Relaxed structures: Ta11W

Biaxial strain was applied to Ta11W in the (001) plane. Positive strain is tensile. The atoms and the rest of the lattice relaxed, so that the only stress is the imposed one.

Ta11W (Cmmm), relaxed in PBEsol (VASP):
{"group": "Cmmm", "cell": {"a": 4.616, "b": 13.874, "c": 6.557}, "sites": [["Ta", "2a", 0, 0, 0], ["Ta", "4i", 0, 0.3328, 0], ["Ta", "4j", 0, 0.3317, 0.5], ["Ta", "4l", 0, 0.5, 0.2551], ["Ta", "8n", 0, 0.1642, 0.2526], ["W", "2d", 0, 0, 0.5]]}

Ta11W (Cmmm), +1.5% biaxial strain in the (001) plane, relaxed in r2SCAN (VASP):
{"group": "Cmmm", "cell": {"a": 4.729, "b": 14.192, "c": 6.483}, "sites": [["Ta", "2a", 0, 0, 0], ["Ta", "4i", 0, 0.333, 0], ["Ta", "4j", 0, 0.331, 0.5], ["Ta", "4l", 0, 0.5, 0.2555], ["Ta", "8n", 0, 0.1632, 0.2526], ["W", "2d", 0, 0, 0.5]]}

Ta11W (Cmmm), +1.5% biaxial strain in the (001) plane, relaxed in PBEsol (VASP):
{"group": "Cmmm", "cell": {"a": 4.685, "b": 14.083, "c": 6.444}, "sites": [["Ta", "2a", 0, 0, 0], ["Ta", "4i", 0, 0.3329, 0], ["Ta", "4j", 0, 0.3317, 0.5], ["Ta", "4l", 0, 0.5, 0.2548], ["Ta", "8n", 0, 0.1637, 0.2524], ["W", "2d", 0, 0, 0.5]]}

Ta11W (Cmmm), +3% biaxial strain in the (001) plane, relaxed in r2SCAN (VASP):
{"group": "Cmmm", "cell": {"a": 4.799, "b": 14.401, "c": 6.369}, "sites": [["Ta", "2a", 0, 0, 0], ["Ta", "4i", 0, 0.3331, 0], ["Ta", "4j", 0, 0.3312, 0.5], ["Ta", "4l", 0, 0.5, 0.2551], ["Ta", "8n", 0, 0.1631, 0.2524], ["W", "2d", 0, 0, 0.5]]}

Ta11W (Cmmm), +3% biaxial strain in the (001) plane, relaxed in PBEsol (VASP):
{"group": "Cmmm", "cell": {"a": 4.754, "b": 14.291, "c": 6.331}, "sites": [["Ta", "2a", 0, 0, 0], ["Ta", "4i", 0, 0.3329, 0], ["Ta", "4j", 0, 0.3316, 0.5], ["Ta", "4l", 0, 0.5, 0.2545], ["Ta", "8n", 0, 0.1634, 0.2521], ["W", "2d", 0, 0, 0.5]]}

Ta11W (Cmmm), +4.5% biaxial strain in the (001) plane, relaxed in r2SCAN (VASP):
{"group": "Cmmm", "cell": {"a": 4.869, "b": 14.611, "c": 6.223}, "sites": [["Ta", "2a", 0, 0, 0], ["Ta", "4i", 0, 0.3338, 0], ["Ta", "4j", 0, 0.3317, 0.5], ["Ta", "4l", 0, 0.5, 0.254], ["Ta", "8n", 0, 0.1638, 0.2515], ["W", "2d", 0, 0, 0.5]]}

Ta11W (Cmmm), +4.5% biaxial strain in the (001) plane, relaxed in PBEsol (VASP):
{"group": "Cmmm", "cell": {"a": 4.823, "b": 14.499, "c": 6.193}, "sites": [["Ta", "2a", 0, 0, 0], ["Ta", "4i", 0, 0.3334, 0], ["Ta", "4j", 0, 0.332, 0.5], ["Ta", "4l", 0, 0.5, 0.2537], ["Ta", "8n", 0, 0.1638, 0.2513], ["W", "2d", 0, 0, 0.5]]}

Ta11W (Cmmm), +4.5% biaxial strain in the (001) plane, other dimensions held, relaxed in r2SCAN (VASP):
{"group": "Cmmm", "cell": {"a": 4.869, "b": 14.611, "c": 6.592}, "sites": [["Ta", "2a", 0, 0, 0], ["Ta", "4i", 0, 0.3337, 0], ["Ta", "4j", 0, 0.3306, 0.5], ["Ta", "4l", 0, 0.5, 0.2566], ["Ta", "8n", 0, 0.1622, 0.2532], ["W", "2d", 0, 0, 0.5]]}

Ta11W (Cmmm), +4.5% biaxial strain in the (001) plane, other dimensions held, relaxed in PBEsol (VASP):
{"group": "Cmmm", "cell": {"a": 4.823, "b": 14.499, "c": 6.556}, "sites": [["Ta", "2a", 0, 0, 0], ["Ta", "4i", 0, 0.3333, 0], ["Ta", "4j", 0, 0.3312, 0.5], ["Ta", "4l", 0, 0.5, 0.2559], ["Ta", "8n", 0, 0.1627, 0.2529], ["W", "2d", 0, 0, 0.5]]}
